Relaxed structures from a DFT study of ZnEt2 adsorbed on β-Si3N4(0001) with 6.0 NH2 and 6.0 NH per nm²

They can include metastable forms and reference structures, such as a clean host or a free molecule. Learned potentials proposed many of the starting structures, and made any amorphous part.

A slab (C4H55N69Si45Zn), relaxed in r2SCAN+rVV10 with the first 60 atoms held:
174
Lattice="13.1581 0 0 -6.5791 11.3953 0 0 0 33" pbc="T T F"
H 10.907 0.976 5
H 6.859 1.361 5
H 1.971 1.461 5
H 4.328 4.775 5
H 0.28 5.159 5
H 8.55 5.26 5
H -2.251 8.573 5
H 6.859 8.957 5
H 1.971 9.058 5
H 4.546 1.866 5.36
H -0.657 2.727 5.36
H 9.268 3.005 5.359
H -2.033 5.664 5.36
H 5.922 6.525 5.36
H 2.689 6.803 5.359
H 4.546 9.463 5.36
H -0.657 10.323 5.36
H -3.89 10.602 5.359
N 8.772 0 6.197
Si 10.487 0.212 6.197
Si 7.731 1.379 6.197
Si 1.52 2.207 6.197
N -0.203 2.392 6.197
N 4.609 2.426 6.197
N 8.752 2.779 6.197
N 2.193 3.798 6.197
Si 3.908 4.011 6.197
Si 1.152 5.177 6.197
Si 8.099 6.006 6.197
N -1.97 6.225 6.197
N 6.376 6.191 6.197
N 2.173 6.577 6.197
N -4.386 7.597 6.197
Si -2.672 7.809 6.197
Si 7.731 8.975 6.197
Si 1.52 9.804 6.197
N -0.203 9.989 6.197
N 4.609 10.023 6.197
N -4.406 10.375 6.197
N 4.386 0 7.649
N 10.985 1.02 7.649
N 1.97 1.372 7.649
N 6.782 1.406 7.649
Si 5.059 1.591 7.649
Si -1.152 2.42 7.649
Si 9.251 3.586 7.649
N -2.193 3.799 7.649
N 4.406 4.818 7.649
N 0.203 5.205 7.649
N 8.549 5.171 7.649
Si -1.52 5.389 7.649
Si 5.427 6.218 7.649
Si 2.672 7.384 7.649
N 4.386 7.597 7.649
N -2.173 8.617 7.649
N 1.97 8.969 7.649
N 6.782 9.003 7.649
Si 5.059 9.188 7.649
Si -1.152 10.017 7.649
Si -3.908 11.183 7.649
N 8.774 -0.001 9.129
Si 10.495 0.201 9.103
Si 7.74 1.388 9.102
Si 1.506 2.211 9.095
N -0.219 2.389 9.098
N 4.615 2.414 9.101
N 8.761 2.792 9.096
N 2.191 3.799 9.126
Si 3.911 4.003 9.102
Si 1.158 5.191 9.103
Si 8.085 6.005 9.103
N -1.961 6.21 9.097
N 6.36 6.188 9.095
N 2.18 6.592 9.094
N -4.386 7.596 9.13
Si -2.665 7.795 9.102
Si 7.737 8.985 9.102
Si 1.507 9.805 9.102
N -0.218 9.989 9.095
N 4.618 10.01 9.095
N -4.399 10.388 9.092
N 1.963 1.38 10.545
Si -3.909 11.196 10.55
N 10.99 1.001 10.56
N 6.799 1.407 10.558
Si 5.08 1.586 10.556
Si -1.161 2.404 10.564
Si 9.25 3.603 10.557
N 4.395 4.811 10.553
N 0.22 5.215 10.558
N 8.535 5.175 10.556
Si -1.499 5.385 10.56
Si 5.414 6.207 10.556
Si 2.667 7.399 10.557
N 4.386 7.599 10.649
N -2.17 8.599 10.555
N 1.951 8.973 10.556
N 6.793 9.016 10.555
Si 5.074 9.185 10.557
Si -1.162 10.001 10.555
N 4.389 -0.001 10.654
N -2.188 3.796 10.656
N 4.583 2.476 11.93
N 8.748 2.73 11.939
N 6.423 6.215 11.935
N -2.012 6.256 11.938
N 2.17 6.528 11.938
N -0.158 10.008 11.939
N 4.564 10.051 11.94
N -4.397 10.309 11.926
Si 10.474 0.227 12.025
Si 7.732 1.362 12.019
Si 1.543 2.221 11.998
N -0.151 2.403 11.952
Si 3.903 4.041 12.028
Si 1.143 5.167 12.028
Si 8.118 6.004 12.022
Si -2.683 7.823 12.018
Si 7.721 8.954 12.017
Si 1.538 9.799 12.022
N 2.199 3.799 12.179
N 8.771 7.595 12.182
N 2.189 11.389 12.178
H 9.504 2.683 12.624
H -0.485 3.093 12.627
H -2.414 5.623 12.629
H 2.917 6.496 12.631
H 6.08 6.885 12.622
H 4.151 9.416 12.623
H -3.64 10.24 12.606
H -0.531 10.642 12.641
H 4.706 1.948 12.784
N 10.893 1.136 13.426
N 4.336 4.939 13.43
N 0.148 5.091 13.423
N 8.684 5.18 13.429
N -2.25 8.733 13.427
N 6.726 8.897 13.427
N 2.097 8.975 13.431
H 1.425 0.448 13.453
H 2.921 1.031 13.452
N 1.948 1.321 13.456
N 6.751 1.33 13.454
H 11.86 1.374 13.591
H 8.393 4.226 13.579
H 5.311 5.158 13.573
H -0.521 5.823 13.603
H 1.785 8.029 13.592
H -1.267 8.895 13.59
H 6.044 9.629 13.564
H 6.374 2.208 13.785
H 7.19 0.853 14.229
H 10.44 0.855 14.284
H 3.895 4.63 14.286
H 0.546 4.711 14.27
H 8.651 5.718 14.284
H -2.71 8.426 14.274
H 7.207 8.67 14.285
H 2.099 9.518 14.282
H 4.476 2.657 14.964
H -0.563 2.934 15.026
H 4.061 0.156 15.165
Zn 1.943 2.406 15.384
H 12.814 0.462 15.662
C 3.872 2.259 15.789
C 0.05 2.613 15.875
C 4.265 0.794 16.033
H 5.332 0.671 16.257
C -0.473 1.265 16.397
H 11.617 1.293 16.648
H -0.092 3.376 16.648
H 4.146 2.857 16.665
H 3.715 0.363 16.875
H 0.054 0.949 17.301

A slab (C4H55N69Si45Zn), relaxed in r2SCAN+rVV10 with the first 60 atoms held:
174
Lattice="13.1581 0 0 -6.5791 11.3953 0 0 0 33" pbc="T T F"
H 10.907 0.976 5
H 6.859 1.361 5
H 1.971 1.461 5
H 4.328 4.775 5
H 0.28 5.159 5
H 8.55 5.26 5
H -2.251 8.573 5
H 6.859 8.957 5
H 1.971 9.058 5
H 4.546 1.866 5.36
H -0.657 2.727 5.36
H 9.268 3.005 5.359
H -2.033 5.664 5.36
H 5.922 6.525 5.36
H 2.689 6.803 5.359
H 4.546 9.463 5.36
H -0.657 10.323 5.36
H -3.89 10.602 5.359
N 8.772 0 6.197
Si 10.487 0.212 6.197
Si 7.731 1.379 6.197
Si 1.52 2.207 6.197
N -0.203 2.392 6.197
N 4.609 2.426 6.197
N 8.752 2.779 6.197
N 2.193 3.798 6.197
Si 3.908 4.011 6.197
Si 1.152 5.177 6.197
Si 8.099 6.006 6.197
N -1.97 6.225 6.197
N 6.376 6.191 6.197
N 2.173 6.577 6.197
N -4.386 7.597 6.197
Si -2.672 7.809 6.197
Si 7.731 8.975 6.197
Si 1.52 9.804 6.197
N -0.203 9.989 6.197
N 4.609 10.023 6.197
N -4.406 10.375 6.197
N 4.386 0 7.649
N 10.985 1.02 7.649
N 1.97 1.372 7.649
N 6.782 1.406 7.649
Si 5.059 1.591 7.649
Si -1.152 2.42 7.649
Si 9.251 3.586 7.649
N -2.193 3.799 7.649
N 4.406 4.818 7.649
N 0.203 5.205 7.649
N 8.549 5.171 7.649
Si -1.52 5.389 7.649
Si 5.427 6.218 7.649
Si 2.672 7.384 7.649
N 4.386 7.597 7.649
N -2.173 8.617 7.649
N 1.97 8.969 7.649
N 6.782 9.003 7.649
Si 5.059 9.188 7.649
Si -1.152 10.017 7.649
Si -3.908 11.183 7.649
Si 10.491 0.199 9.095
Si 7.736 1.385 9.102
Si 1.508 2.208 9.102
N -0.218 2.392 9.092
N 4.619 2.413 9.095
N 8.76 2.79 9.1
N 2.194 3.799 9.13
Si 3.915 3.999 9.103
Si 1.161 5.19 9.102
Si 8.086 6.01 9.102
N -1.963 6.212 9.095
N 6.36 6.191 9.096
N 2.182 6.593 9.097
N -4.387 7.599 9.128
Si -2.666 7.799 9.102
Si 7.737 8.989 9.103
Si 1.505 9.803 9.103
N -0.219 9.987 9.094
N 4.62 10.011 9.098
N -4.399 10.389 9.095
N 2.193 11.393 9.126
N 10.982 1.011 10.545
Si -1.162 2.413 10.55
N 1.954 1.375 10.554
N 6.794 1.401 10.553
Si 5.076 1.585 10.556
Si 9.244 3.607 10.556
N 4.409 4.804 10.556
N 0.217 5.217 10.555
N 8.54 5.185 10.558
Si -1.501 5.388 10.555
Si 5.413 6.209 10.557
Si 2.665 7.404 10.56
N -2.167 8.598 10.556
N 1.953 8.978 10.558
N 6.796 9.017 10.559
Si 5.078 9.189 10.564
Si -1.162 10.005 10.557
Si -3.912 11.197 10.557
N -2.194 11.394 10.649
N -2.194 3.802 10.654
N 4.386 7.603 10.657
N -0.15 2.433 11.926
N 4.565 2.455 11.935
N 8.722 2.732 11.93
N 6.42 6.211 11.939
N -2.01 6.254 11.939
N 2.167 6.526 11.938
N -0.159 10.01 11.939
N -4.407 10.322 11.94
Si 10.463 0.226 11.998
Si 7.707 1.36 12.028
Si 1.544 2.209 12.017
Si 3.9 4.029 12.022
Si 1.145 5.16 12.018
Si 8.112 6.015 12.019
Si -2.676 7.828 12.022
Si 7.724 8.957 12.025
Si 1.534 9.802 12.028
N 4.574 10.064 11.953
N 8.768 0.005 12.177
N 2.195 3.799 12.181
N -4.378 7.597 12.177
H 4.156 1.824 12.623
H -0.469 3.124 12.605
H -2.372 5.615 12.641
H 2.916 6.493 12.629
H 6.083 6.888 12.624
H 4.144 9.43 12.628
H -3.651 10.282 12.623
H -0.505 10.673 12.632
H 9.114 3.106 12.784
N 6.714 1.286 13.431
N 2.09 1.377 13.426
H 10.799 2.017 13.448
N 4.33 4.93 13.429
N 0.141 5.08 13.427
N -2.242 8.724 13.431
N 6.727 8.864 13.426
N 2.099 8.98 13.424
N 11.037 1.03 13.455
H 12.056 1.016 13.452
N 8.631 5.182 13.454
H 1.798 0.42 13.563
H 6.037 2.021 13.574
H 5.302 5.155 13.579
H -0.491 5.85 13.59
H 1.799 8.035 13.606
H -1.267 8.926 13.592
H 6.04 9.583 13.591
H 8.057 4.418 13.788
H 8.827 5.801 14.228
H 7.203 1.059 14.286
H 2.047 1.907 14.285
H 3.881 4.633 14.284
H 0.636 4.834 14.274
H -2.714 8.453 14.282
H 7.198 8.612 14.283
H 2.226 9.517 14.27
H 8.621 2.555 14.975
H 4.33 9.455 15.044
H 10.994 3.456 15.142
Zn 10.115 0.495 15.395
H 6.367 10.896 15.635
C 9.278 2.239 15.796
C 4.314 10.153 15.888
C 10.35 3.317 16.019
H 9.923 4.303 16.242
C 5.751 10.384 16.383
H 6.27 9.449 16.633
H 8.634 2.183 16.679
H 3.74 9.654 16.675
H 11.01 3.063 16.854
H 5.774 11.005 17.283

A slab (C4H55N69Si45Zn), relaxed in r2SCAN+rVV10 with the first 60 atoms held:
174
Lattice="13.1581 0 0 -6.5791 11.3953 0 0 0 33" pbc="T T F"
H 10.907 0.976 5
H 6.859 1.361 5
H 1.971 1.461 5
H 4.328 4.775 5
H 0.28 5.159 5
H 8.55 5.26 5
H -2.251 8.573 5
H 6.859 8.957 5
H 1.971 9.058 5
H 4.546 1.866 5.36
H -0.657 2.727 5.36
H 9.268 3.005 5.359
H -2.033 5.664 5.36
H 5.922 6.525 5.36
H 2.689 6.803 5.359
H 4.546 9.463 5.36
H -0.657 10.323 5.36
H -3.89 10.602 5.359
N 8.772 0 6.197
Si 10.487 0.212 6.197
Si 7.731 1.379 6.197
Si 1.52 2.207 6.197
N -0.203 2.392 6.197
N 4.609 2.426 6.197
N 8.752 2.779 6.197
N 2.193 3.798 6.197
Si 3.908 4.011 6.197
Si 1.152 5.177 6.197
Si 8.099 6.006 6.197
N -1.97 6.225 6.197
N 6.376 6.191 6.197
N 2.173 6.577 6.197
N -4.386 7.597 6.197
Si -2.672 7.809 6.197
Si 7.731 8.975 6.197
Si 1.52 9.804 6.197
N -0.203 9.989 6.197
N 4.609 10.023 6.197
N -4.406 10.375 6.197
N 4.386 0 7.649
N 10.985 1.02 7.649
N 1.97 1.372 7.649
N 6.782 1.406 7.649
Si 5.059 1.591 7.649
Si -1.152 2.42 7.649
Si 9.251 3.586 7.649
N -2.193 3.799 7.649
N 4.406 4.818 7.649
N 0.203 5.205 7.649
N 8.549 5.171 7.649
Si -1.52 5.389 7.649
Si 5.427 6.218 7.649
Si 2.672 7.384 7.649
N 4.386 7.597 7.649
N -2.173 8.617 7.649
N 1.97 8.969 7.649
N 6.782 9.003 7.649
Si 5.059 9.188 7.649
Si -1.152 10.017 7.649
Si -3.908 11.183 7.649
N 8.772 0.001 9.131
Si 10.493 0.2 9.102
Si 7.737 1.391 9.103
Si 1.507 2.208 9.102
N -0.218 2.39 9.095
N 4.615 2.411 9.098
N 8.757 2.793 9.095
N 2.193 3.798 9.133
Si 3.914 3.999 9.102
Si 1.158 5.19 9.103
Si 8.085 6.007 9.102
N -1.962 6.212 9.094
N 6.361 6.19 9.093
N 2.181 6.59 9.094
N -4.386 7.598 9.13
Si -2.665 7.798 9.102
Si 7.738 8.987 9.102
Si 1.507 9.806 9.102
N -0.219 9.99 9.094
N 4.618 10.011 9.094
N -4.399 10.391 9.097
N 10.992 1.003 10.556
N 1.955 1.376 10.563
N 6.793 1.419 10.557
Si 5.074 1.588 10.561
Si -1.169 2.412 10.552
Si 9.241 3.604 10.557
N 10.961 3.799 10.645
N 4.411 4.801 10.554
N 0.214 5.218 10.557
N 8.533 5.178 10.556
Si -1.506 5.385 10.555
Si 5.418 6.207 10.556
Si 2.669 7.401 10.555
N 4.387 7.597 10.647
N -2.167 8.6 10.555
N 1.955 8.973 10.554
N 6.796 9.021 10.556
Si 5.075 9.184 10.556
Si -1.161 10.004 10.557
Si -3.91 11.194 10.559
N 4.386 0 10.657
N -0.162 2.441 11.933
N 4.557 2.462 11.941
N 8.747 2.727 11.939
N -2.017 6.248 11.937
N 6.429 6.225 11.932
N 2.173 6.527 11.937
N -0.15 10.017 11.933
N 4.56 10.05 11.936
N -4.406 10.327 11.948
Si 10.477 0.228 12.019
Si 7.724 1.36 12.02
Si 1.531 2.226 12.008
Si 3.897 4.04 12.024
Si 1.141 5.169 12.022
Si 8.122 6.012 12.021
Si -2.674 7.823 12.021
Si 7.72 8.957 12.022
Si 1.543 9.804 12.018
N 8.774 -0.001 12.181
N 2.192 3.803 12.189
N -4.379 7.603 12.184
H 9.498 2.69 12.626
H -0.498 3.132 12.604
H -2.437 5.617 12.619
H 2.934 6.476 12.615
H 6.09 6.904 12.614
H 4.143 9.418 12.618
H -3.639 10.262 12.619
H -0.497 10.68 12.623
H 4.239 1.839 12.678
H 1.578 0.396 13.414
N 10.916 1.133 13.424
N 6.723 1.282 13.429
N 4.331 4.973 13.404
N 0.145 5.093 13.433
N 8.683 5.183 13.428
N -2.21 8.724 13.415
N 6.704 8.872 13.414
N 2.104 8.976 13.426
N 1.935 1.348 13.488
H 11.893 1.358 13.547
H 5.309 5.185 13.537
H 6.029 9.612 13.544
H 6.105 2.061 13.605
H 8.359 4.238 13.578
H -0.531 5.833 13.562
H 1.8 8.024 13.567
H -1.227 8.909 13.55
H 1.409 1.818 14.225
H 10.498 0.811 14.286
H 7.218 1.029 14.274
H 3.894 4.686 14.267
H 0.655 4.912 14.288
H 8.64 5.727 14.279
H -2.666 8.468 14.28
H 7.193 8.676 14.276
H 2.06 9.511 14.281
H -4.23 9.877 14.791
H 4.814 2.807 14.974
Zn 3.381 0.716 15.397
H 2.469 3.623 15.508
H -6.173 11.252 15.633
C -4.142 10.433 15.727
C 4.259 2.402 15.825
C 3.218 3.432 16.286
C -5.539 10.676 16.317
H -3.56 9.801 16.408
H 3.66 4.402 16.549
H 7.078 9.747 16.532
H 4.997 2.248 16.62
H 2.669 3.092 17.168
H -5.495 11.236 17.255

A slab (C4H55N69Si45Zn), relaxed in r2SCAN+rVV10 with the first 60 atoms held:
174
Lattice="13.1581 0 0 -6.5791 11.3953 0 0 0 33" pbc="T T F"
H 10.907 0.976 5
H 6.859 1.361 5
H 1.971 1.461 5
H 4.328 4.775 5
H 0.28 5.159 5
H 8.55 5.26 5
H -2.251 8.573 5
H 6.859 8.957 5
H 1.971 9.058 5
H 4.546 1.866 5.36
H -0.657 2.727 5.36
H 9.268 3.005 5.359
H -2.033 5.664 5.36
H 5.922 6.525 5.36
H 2.689 6.803 5.359
H 4.546 9.463 5.36
H -0.657 10.323 5.36
H -3.89 10.602 5.359
N 8.772 0 6.197
Si 10.487 0.212 6.197
Si 7.731 1.379 6.197
Si 1.52 2.207 6.197
N -0.203 2.392 6.197
N 4.609 2.426 6.197
N 8.752 2.779 6.197
N 2.193 3.798 6.197
Si 3.908 4.011 6.197
Si 1.152 5.177 6.197
Si 8.099 6.006 6.197
N -1.97 6.225 6.197
N 6.376 6.191 6.197
N 2.173 6.577 6.197
N -4.386 7.597 6.197
Si -2.672 7.809 6.197
Si 7.731 8.975 6.197
Si 1.52 9.804 6.197
N -0.203 9.989 6.197
N 4.609 10.023 6.197
N -4.406 10.375 6.197
N 4.386 0 7.649
N 10.985 1.02 7.649
N 1.97 1.372 7.649
N 6.782 1.406 7.649
Si 5.059 1.591 7.649
Si -1.152 2.42 7.649
Si 9.251 3.586 7.649
N -2.193 3.799 7.649
N 4.406 4.818 7.649
N 0.203 5.205 7.649
N 8.549 5.171 7.649
Si -1.52 5.389 7.649
Si 5.427 6.218 7.649
Si 2.672 7.384 7.649
N 4.386 7.597 7.649
N -2.173 8.617 7.649
N 1.97 8.969 7.649
N 6.782 9.003 7.649
Si 5.059 9.188 7.649
Si -1.152 10.017 7.649
Si -3.908 11.183 7.649
N 8.772 0.003 9.128
Si 10.493 0.202 9.102
Si 7.737 1.391 9.102
Si 1.505 2.207 9.102
N -0.22 2.39 9.096
N 4.62 2.415 9.097
N 8.759 2.792 9.095
N 2.194 3.797 9.125
Si 3.913 3.999 9.099
Si 1.156 5.183 9.101
Si 8.086 6.006 9.102
N -1.963 6.211 9.094
N 6.36 6.19 9.095
N 2.182 6.587 9.099
N -4.386 7.597 9.129
Si -2.665 7.797 9.102
Si 7.74 8.988 9.101
Si 1.507 9.809 9.101
N -0.218 9.989 9.095
N 4.617 10.011 9.095
N -4.398 10.391 9.097
N 0.212 5.199 10.55
N 10.991 1 10.558
N 1.954 1.381 10.557
N 6.795 1.416 10.557
Si 5.077 1.592 10.562
Si -1.162 2.408 10.56
Si 9.243 3.599 10.559
N 4.404 4.808 10.552
N 8.529 5.172 10.555
Si -1.506 5.383 10.555
Si 5.416 6.21 10.554
Si 2.669 7.405 10.55
N -2.171 8.604 10.554
N 1.964 8.983 10.556
N 6.796 9.016 10.555
Si 5.079 9.187 10.553
Si -1.166 10.008 10.555
Si -3.913 11.203 10.559
N 4.386 0.006 10.655
N 10.962 3.796 10.652
N 4.388 7.601 10.65
N -0.158 2.41 11.944
N 4.572 2.466 11.947
N 8.745 2.721 11.941
N 6.425 6.229 11.939
N -2.017 6.255 11.933
N 2.14 6.537 11.924
N -0.16 10.007 11.938
N 4.57 10.052 11.939
N -4.411 10.329 11.941
Si 10.482 0.229 12.024
Si 7.721 1.355 12.023
Si 1.537 2.209 12.026
Si 3.877 4.022 12.007
Si 1.126 5.165 12.024
Si 8.125 6.008 12.018
Si -2.681 7.827 12.018
Si 7.726 8.963 12.018
Si 1.532 9.81 12.015
N 2.182 3.808 12.166
N -4.386 7.6 12.175
N 2.2 11.39 12.179
H 4.149 1.832 12.626
H 9.497 2.689 12.629
H -0.503 3.078 12.633
H -2.433 5.625 12.619
H 6.115 6.946 12.598
H 4.223 9.411 12.647
H -3.657 10.287 12.626
H -0.492 10.692 12.62
H 2.506 6.945 12.773
H 5.418 5.064 13.35
N 10.913 1.123 13.433
N 6.715 1.247 13.42
N 2.126 1.395 13.425
N 0.14 5.114 13.428
N 8.696 5.179 13.418
N -2.255 8.73 13.427
N 6.724 8.882 13.428
N 4.441 4.801 13.48
N 2.03 8.964 13.46
H 1.825 0.447 13.593
H 11.886 1.334 13.598
H 6.057 1.995 13.583
H 8.376 4.232 13.56
H 3.944 5.672 13.644
H -0.553 5.835 13.564
H -1.284 8.963 13.573
H 6.103 9.66 13.599
H 1.405 8.234 13.777
H 2.199 9.597 14.232
H 10.432 0.871 14.284
H 7.21 1.029 14.275
H 2.142 1.944 14.274
H 0.598 4.852 14.289
H 8.617 5.708 14.275
H -2.697 8.421 14.282
H 7.223 8.627 14.27
H 6.865 3.452 15.025
H 1.822 3.643 15.245
H 2.373 6.139 15.37
Zn 4.374 3.854 15.508
H 6.554 5.921 15.568
C 6.297 3.769 15.906
C 2.485 4.041 16.022
C 6.771 5.167 16.334
C 2.163 5.526 16.255
H 7.85 5.211 16.529
H 1.111 5.706 16.514
H 6.53 3.047 16.695
H 2.25 3.476 16.93
H 2.762 5.942 17.069
H 6.274 5.501 17.25
